Relaxed point defects in Zn2SnSiN4 (Pmn21)

Each is one defect in a periodic cell, named by the atoms that it adds and removes. Nearby atoms may have rearranged, and its site needn't be the most stable one. Unless it was free, the lattice is the bulk crystal's, which may come from another functional.

Mn in place of one Sn atom (MnN32Si8Sn7Zn16, charge +3, atomic moments summing to 1.9 μB), loosely relaxed in r2SCAN:
64
Lattice="6.3482 5.6235 -5.2562 6.3482 -5.6235 -5.2562 -6.3482 5.6235 -5.2562" pbc="T T T"
N 6.35 3.801 -14.024
N 4.786 6.758 -13.643
Zn 4.805 4.723 -13.136
Si 3.212 7.498 -13.114
N 3.153 1.797 -11.39
N 9.547 1.797 -11.39
N 3.188 7.449 -11.379
N 6.35 2.114 -11.066
N 1.412 4.601 -11.06
N 4.93 4.617 -11.109
Zn 4.757 6.527 -10.554
Zn 1.539 0.919 -10.504
Zn 4.759 0.928 -10.503
Zn 7.941 0.927 -10.503
Zn 11.161 0.92 -10.504
Sn 3.183 3.67 -10.527
Si 6.351 3.791 -10.501
Zn 1.571 6.548 -10.518
N 6.35 3.8 -8.758
N 0.003 3.567 -8.7
N 4.544 0.99 -8.466
N 8.158 0.99 -8.465
N 3.172 3.514 -8.457
N -1.739 6.601 -8.471
N 1.744 6.6 -8.472
N 4.603 6.635 -8.519
N 3.15 -2.108 -8.42
N 9.55 -2.108 -8.42
N 1.567 1.135 -8.388
Zn 1.547 -0.901 -7.881
Zn 4.759 -0.937 -7.882
Zn 7.94 -0.937 -7.881
Si 3.141 1.875 -7.858
Sn 6.351 1.935 -7.899
Mn 0.003 1.97 -7.911
Zn -1.616 4.675 -7.879
Zn 1.622 4.675 -7.879
Zn 4.762 4.707 -7.884
Si 3.173 7.447 -7.892
Sn 0.003 7.566 -7.892
N 3.165 1.825 -6.122
N 0.002 2.184 -6.144
N 6.35 -3.531 -5.867
N 1.422 -1.006 -5.853
N -1.442 4.641 -5.863
N 1.446 4.64 -5.863
N 4.941 -1.023 -5.804
N 6.35 2.119 -5.832
N -4.919 4.633 -5.834
N 4.924 4.633 -5.833
Sn 3.169 -1.953 -5.271
Si 6.35 -1.896 -5.263
Zn 1.595 0.905 -5.298
Zn 4.782 0.924 -5.261
Si 0.002 3.844 -5.33
Si 6.351 3.783 -5.258
Sn -3.177 3.685 -5.239
Sn 3.181 3.685 -5.239
N 0.002 3.782 -3.583
N 1.75 1.011 -3.263
N 3.182 -2.109 -3.2
Sn 0.002 1.944 -2.675
Zn 1.59 -0.916 -2.628
Si 3.179 1.824 -2.636

Mn in place of one Sn atom (MnN32Si8Sn7Zn16, charge +1, atomic moments summing to 1.9 μB), relaxed in r2SCAN:
64
Lattice="6.3482 5.6235 -5.2562 6.3482 -5.6235 -5.2562 -6.3482 5.6235 -5.2562" pbc="T T T"
N 6.35 3.797 -14.027
N 4.762 6.739 -13.654
Zn 4.798 4.722 -13.142
Si 3.21 7.501 -13.114
N 3.156 1.804 -11.392
N 9.544 1.803 -11.391
N 3.178 7.449 -11.379
N 6.35 2.118 -11.064
N 1.412 4.603 -11.064
N 4.931 4.622 -11.108
Zn 4.782 6.552 -10.57
Zn 1.547 0.938 -10.496
Zn 4.76 0.935 -10.513
Zn 7.939 0.935 -10.513
Zn 11.154 0.938 -10.496
Si 0.002 3.723 -10.508
Sn 3.186 3.665 -10.525
Si 6.351 3.783 -10.505
Zn 1.576 6.55 -10.515
N 6.351 3.8 -8.761
N 0.002 3.592 -8.705
N 4.549 0.987 -8.466
N 8.152 0.988 -8.465
N 3.182 3.516 -8.456
N -1.738 6.6 -8.47
N 1.743 6.6 -8.47
N 4.603 6.636 -8.518
N 3.151 -2.111 -8.427
N 9.548 -2.11 -8.427
N 1.592 1.116 -8.398
Zn 1.553 -0.901 -7.885
Zn 4.76 -0.946 -7.884
Zn 7.938 -0.945 -7.884
Si 3.143 1.877 -7.857
Sn 6.35 1.941 -7.901
Mn 0.003 1.957 -7.907
Zn -1.6 4.66 -7.885
Zn 1.604 4.66 -7.885
Zn 4.76 4.707 -7.888
Si -3.168 7.453 -7.884
Si 3.173 7.452 -7.884
Sn 0.002 7.571 -7.879
N 3.176 1.827 -6.123
N 0.002 2.169 -6.094
N 6.351 -3.526 -5.86
N 1.422 -1.001 -5.852
N -1.439 4.635 -5.861
N 1.442 4.635 -5.861
N 4.94 -1.021 -5.808
N 6.351 2.121 -5.835
N -4.92 4.635 -5.835
N 4.925 4.636 -5.835
Sn 3.166 -1.959 -5.269
Zn 1.572 0.929 -5.313
Zn 4.778 0.926 -5.26
Si 0.002 3.819 -5.327
Si 6.35 3.783 -5.258
Sn -3.178 3.68 -5.242
Sn 3.181 3.681 -5.242
N 0.002 3.776 -3.579
N 1.749 1.013 -3.262
N 3.171 -2.108 -3.2
Sn 0.002 1.942 -2.656
Zn 1.593 -0.917 -2.631

Mn in place of one Sn atom (MnN32Si8Sn7Zn16, charge -1, atomic moments summing to 3.7 μB), loosely relaxed in r2SCAN:
64
Lattice="6.3482 5.6235 -5.2562 6.3482 -5.6235 -5.2562 -6.3482 5.6235 -5.2562" pbc="T T T"
N 6.35 3.816 -14.016
N 4.613 6.703 -13.706
Zn 4.774 4.769 -13.148
Si 3.178 7.474 -13.137
N 3.178 1.811 -11.393
N 9.523 1.811 -11.393
N 3.145 7.446 -11.391
N 6.35 2.125 -11.07
N 1.424 4.613 -11.102
N 4.925 4.621 -11.106
Zn 4.794 6.578 -10.573
Zn 4.772 0.914 -10.517
Zn 7.929 0.914 -10.517
Zn 1.556 0.959 -10.466
Zn 11.145 0.959 -10.466
Sn 3.182 3.668 -10.517
Si 6.35 3.793 -10.509
Zn 1.574 6.544 -10.508
Si 0.002 9.422 -10.503
N 6.35 -1.815 -8.783
N 0.002 3.668 -8.793
N 6.351 3.817 -8.764
N 4.609 1.002 -8.474
N 8.092 1.003 -8.474
N -1.733 6.599 -8.462
N 1.738 6.598 -8.463
N 4.588 6.63 -8.498
N 3.151 -2.121 -8.443
N 9.549 -2.121 -8.443
N 1.739 1.079 -8.45
N 3.203 3.516 -8.448
Zn 1.578 -0.855 -7.891
Zn 4.755 -0.935 -7.894
Zn 7.945 -0.934 -7.894
Mn 0.002 1.923 -7.917
Si 3.175 1.85 -7.881
Sn 6.35 1.963 -7.885
Zn -1.55 4.617 -7.903
Zn 1.555 4.616 -7.903
Zn 4.754 4.715 -7.883
Si -3.163 7.452 -7.88
Si 3.168 7.452 -7.881
Sn 0.003 7.584 -7.883
N 3.208 1.822 -6.134
N 6.35 -3.515 -5.878
N 0.002 2.098 -5.86
N -1.421 4.61 -5.854
N 1.426 4.61 -5.855
N 1.427 -1.003 -5.849
N 4.928 -1.011 -5.846
N 6.35 2.135 -5.814
N -4.924 4.641 -5.836
N 4.928 4.642 -5.836
Sn 3.17 -1.956 -5.261
Si 6.35 -1.879 -5.265
Zn 4.779 0.92 -5.252
Zn 1.558 0.954 -5.317
Sn -3.177 3.674 -5.259
Si 0.002 3.735 -5.285
Sn 3.181 3.674 -5.259
N 3.15 -2.107 -3.192
N 1.765 1.006 -3.241
Sn 0.002 1.944 -2.676
Zn 1.599 -0.909 -2.627

Mn in place of one Sn atom (MnN32Si8Sn7Zn16, charge -2, atomic moments summing to 4.6 μB), loosely relaxed in r2SCAN:
64
Lattice="6.3482 5.6235 -5.2562 6.3482 -5.6235 -5.2562 -6.3482 5.6235 -5.2562" pbc="T T T"
N 6.35 3.799 -14.018
N 4.55 6.615 -13.743
Zn 4.764 4.751 -13.152
N 3.175 1.816 -11.399
N 9.525 1.816 -11.398
N 3.153 7.443 -11.401
N 6.35 2.126 -11.078
N 1.433 4.623 -11.118
N 4.924 4.618 -11.101
Zn 4.806 6.585 -10.579
Zn 4.765 0.926 -10.514
Zn 7.934 0.926 -10.515
Zn 1.551 0.955 -10.459
Zn 11.149 0.956 -10.459
Sn 3.174 3.669 -10.515
Si 0.002 3.781 -10.492
Si 6.35 3.791 -10.51
Zn 1.585 6.543 -10.509
Si 0.002 9.413 -10.503
N 6.351 -1.783 -8.758
N 0.002 3.795 -8.794
N 6.351 3.817 -8.767
N 3.171 -2.134 -8.454
N 9.53 -2.134 -8.455
N 1.803 0.991 -8.487
N 4.629 1.009 -8.476
N 8.072 1.009 -8.477
N -1.746 6.609 -8.466
N 1.751 6.609 -8.467
N 4.595 6.622 -8.488
N 3.2 3.502 -8.449
Zn 1.588 -0.873 -7.895
Zn 4.745 -0.923 -7.894
Zn 7.956 -0.922 -7.894
Si 3.167 1.822 -7.899
Si 9.535 1.822 -7.899
Mn 0.002 1.914 -7.879
Sn 6.351 1.965 -7.88
Zn -1.545 4.62 -7.899
Zn 1.549 4.62 -7.899
Zn 4.75 4.706 -7.888
Si -3.171 7.453 -7.884
Si 3.176 7.453 -7.884
Sn 0.003 7.568 -7.891
N 3.2 1.82 -6.144
N 6.35 -3.491 -5.866
N 4.919 -1 -5.862
N 1.427 -1.006 -5.845
N 0.002 2.131 -5.777
N 6.35 2.126 -5.809
N -4.928 4.627 -5.848
N -1.423 4.627 -5.843
N 1.427 4.627 -5.844
N 4.932 4.627 -5.848
Sn 3.179 -1.955 -5.259
Zn 4.767 0.919 -5.252
Zn 1.546 0.961 -5.323
Sn -3.172 3.672 -5.266
Sn 3.176 3.672 -5.266
Si 0.002 3.758 -5.257
N 3.153 -2.121 -3.194
N 1.758 0.999 -3.232
Sn 0.002 1.965 -2.671
Zn 1.603 -0.918 -2.632

Mn in place of one Sn atom (MnN32Si8Sn7Zn16, atomic moments summing to 2.9 μB), relaxed in r2SCAN:
64
Lattice="6.3482 5.6235 -5.2562 6.3482 -5.6235 -5.2562 -6.3482 5.6235 -5.2562" pbc="T T T"
N 6.351 3.812 -14.018
N 4.656 6.725 -13.673
Zn 4.781 4.75 -13.145
Si 3.177 7.483 -13.128
N 3.167 1.808 -11.394
N 9.533 1.808 -11.394
N 3.152 7.45 -11.385
N 6.35 2.126 -11.068
N 1.413 4.601 -11.073
N 4.928 4.628 -11.107
Zn 4.791 6.578 -10.588
Zn 1.561 0.945 -10.471
Zn 4.768 0.927 -10.513
Zn 7.931 0.928 -10.513
Zn 11.139 0.945 -10.472
Si 0.002 3.724 -10.492
Sn 3.188 3.667 -10.519
Si 6.351 3.793 -10.507
Zn 1.572 6.545 -10.51
Si 0.003 9.418 -10.505
N 6.35 3.814 -8.764
N 0.002 3.622 -8.722
N 4.596 0.991 -8.466
N 8.104 0.991 -8.466
N 3.203 3.514 -8.452
N -1.737 6.599 -8.465
N 1.742 6.598 -8.465
N 4.6 6.638 -8.518
N 3.154 -2.115 -8.435
N 9.546 -2.114 -8.435
N 1.696 1.1 -8.415
Zn 1.573 -0.874 -7.888
Zn 4.764 -0.946 -7.887
Zn 7.935 -0.945 -7.887
Mn 0.003 1.909 -7.926
Si 3.176 1.859 -7.871
Sn 6.35 1.957 -7.891
Zn -1.58 4.633 -7.895
Zn 1.584 4.632 -7.895
Zn 4.758 4.716 -7.887
Si -3.168 7.453 -7.885
Si 3.172 7.453 -7.885
Sn 0.002 7.58 -7.881
N 3.203 1.827 -6.128
N 0.004 2.139 -6.031
N 6.35 -3.529 -5.851
N 1.424 -0.995 -5.851
N -1.432 4.626 -5.859
N 1.436 4.627 -5.859
N 4.94 -1.023 -5.818
N 6.351 2.133 -5.82
N -4.922 4.642 -5.836
N 4.927 4.641 -5.835
Sn 3.164 -1.957 -5.263
Zn 4.783 0.921 -5.254
Zn 1.563 0.955 -5.332
Sn -3.178 3.678 -5.251
Sn 3.182 3.679 -5.251
Si 0.002 3.78 -5.322
N 0.001 3.77 -3.568
N 1.752 1.015 -3.262
N 3.15 -2.109 -3.196
Zn 1.595 -0.907 -2.632
Sn 0.002 1.939 -2.649

Mn in place of one Sn atom (MnN32Si8Sn7Zn16, charge +2, atomic moments summing to 1.1 μB), loosely relaxed in r2SCAN:
64
Lattice="6.3482 5.6235 -5.2562 6.3482 -5.6235 -5.2562 -6.3482 5.6235 -5.2562" pbc="T T T"
N 6.351 3.799 -14.025
N 4.789 6.759 -13.638
Zn 4.802 4.714 -13.139
Si 3.214 7.502 -13.11
N 3.153 1.797 -11.389
N 9.548 1.796 -11.388
N 3.19 7.455 -11.376
N 6.351 2.117 -11.059
N 1.412 4.604 -11.056
N 4.931 4.622 -11.108
Zn 4.762 6.531 -10.554
Zn 1.542 0.926 -10.517
Zn 4.76 0.94 -10.508
Zn 7.941 0.94 -10.507
Zn 11.16 0.926 -10.514
Sn 3.184 3.659 -10.535
Si 6.351 3.782 -10.507
Zn 1.574 6.549 -10.512
Si 0.003 9.406 -10.51
N 6.351 3.801 -8.759
N 0.004 3.568 -8.698
N 4.542 0.991 -8.461
N 8.161 0.992 -8.459
N 3.172 3.515 -8.459
N -1.738 6.603 -8.472
N 1.744 6.604 -8.47
N 4.605 6.636 -8.518
N 3.152 -2.107 -8.417
N 9.548 -2.107 -8.418
N 1.567 1.136 -8.382
Zn 1.55 -0.909 -7.882
Zn 4.759 -0.943 -7.882
Zn 7.941 -0.942 -7.881
Si 3.141 1.878 -7.854
Sn 6.35 1.935 -7.902
Mn 0.004 1.97 -7.908
Zn -1.617 4.679 -7.876
Zn 1.625 4.679 -7.876
Zn 4.763 4.711 -7.885
Si -3.168 7.453 -7.882
Si 3.175 7.453 -7.88
Sn 0.003 7.571 -7.875
N 3.166 1.831 -6.121
N 0.003 2.185 -6.138
N 6.351 -3.529 -5.861
N 1.423 -1.002 -5.852
N -1.441 4.639 -5.861
N 1.447 4.64 -5.862
N 4.943 -1.02 -5.8
N 6.352 2.118 -5.834
N -4.918 4.628 -5.835
N 4.924 4.629 -5.835
Sn 3.17 -1.964 -5.279
Si 6.352 -1.903 -5.265
Zn 1.592 0.909 -5.298
Zn 4.782 0.925 -5.257
Si 0.003 3.847 -5.324
Sn -3.174 3.689 -5.227
Sn 3.18 3.689 -5.228
N 0.002 3.782 -3.581
N 1.749 1.013 -3.262
N 3.184 -2.109 -3.203
Sn 0.002 1.948 -2.663
Zn 1.592 -0.913 -2.629
